Relaxed structures from a DFT study of the reaction N2H4* → NH2NH* + H* on Ru(0001) precovered with 9.8 NH per nm²

They can include metastable forms and reference structures, such as a clean host or a free molecule. Learned potentials proposed many of the starting structures, and made any amorphous part.

A slab (H10N10Ru64), relaxed in rev-vdW-DF2 with the first 32 atoms held:
84
Lattice="10.8425 0 0 -5.4212 9.3898 0 0 0 22.5" pbc="T T F"
Ru 0 1.565 6
Ru 2.711 1.565 6
Ru 5.421 1.565 6
Ru 8.132 1.565 6
Ru -1.355 3.912 6
Ru 1.355 3.912 6
Ru 4.066 3.912 6
Ru 6.777 3.912 6
Ru -2.711 6.26 6
Ru 0 6.26 6
Ru 2.711 6.26 6
Ru 5.421 6.26 6
Ru -4.066 8.607 6
Ru -1.355 8.607 6
Ru 1.355 8.607 6
Ru 4.066 8.607 6
Ru 1.355 0.783 8.138
Ru 4.066 0.783 8.138
Ru 6.777 0.783 8.138
Ru 9.487 0.783 8.138
Ru 0 3.13 8.138
Ru 2.711 3.13 8.138
Ru 5.421 3.13 8.138
Ru 8.132 3.13 8.138
Ru -1.355 5.477 8.138
Ru 1.355 5.477 8.138
Ru 4.066 5.477 8.138
Ru 6.777 5.477 8.138
Ru -2.711 7.825 8.138
Ru 0 7.825 8.138
Ru 2.711 7.825 8.138
Ru 5.421 7.825 8.138
Ru 4.086 3.927 10.233
Ru 6.761 3.922 10.226
Ru -2.726 6.268 10.226
Ru 2.734 6.278 10.248
Ru -4.069 8.582 10.234
Ru 1.371 8.599 10.246
Ru 4.062 8.578 10.248
Ru 0.004 1.568 10.279
Ru 2.696 1.573 10.262
Ru 5.421 1.59 10.264
Ru 8.138 1.57 10.259
Ru -1.352 3.911 10.279
Ru 1.355 3.907 10.279
Ru -0.001 6.251 10.259
Ru -1.378 8.595 10.265
Ru 5.421 6.26 10.355
Ru 4.09 0.769 12.297
Ru 6.729 0.769 12.338
Ru -0.011 7.872 12.336
Ru 1.403 0.83 12.443
Ru 2.694 3.064 12.443
Ru 5.44 3.092 12.434
Ru 8.152 3.068 12.448
Ru -1.292 5.49 12.448
Ru -2.669 7.828 12.434
Ru 9.469 0.838 12.452
Ru 1.299 5.465 12.452
Ru 4.059 5.463 12.466
Ru 6.802 5.463 12.457
Ru 5.429 7.837 12.466
Ru 2.677 7.844 12.562
Ru 0.002 3.129 12.701
N 4.064 3.832 13.659
N 6.798 3.852 13.672
N 2.678 6.204 13.692
N -2.648 6.27 13.672
N -3.999 8.649 13.659
N 1.195 8.7 13.701
N 4.099 8.664 13.692
N 1.478 2.277 13.811
N 9.37 2.283 13.812
N -0.003 4.829 13.812
H 4.071 3.823 14.686
H 6.796 3.844 14.7
H 2.655 6.182 14.72
H -2.64 6.273 14.7
H -3.994 8.645 14.686
H 1.19 8.703 14.727
H 4.106 8.695 14.72
H 1.555 2.235 14.835
H 9.298 2.239 14.837
H -0.003 4.912 14.837
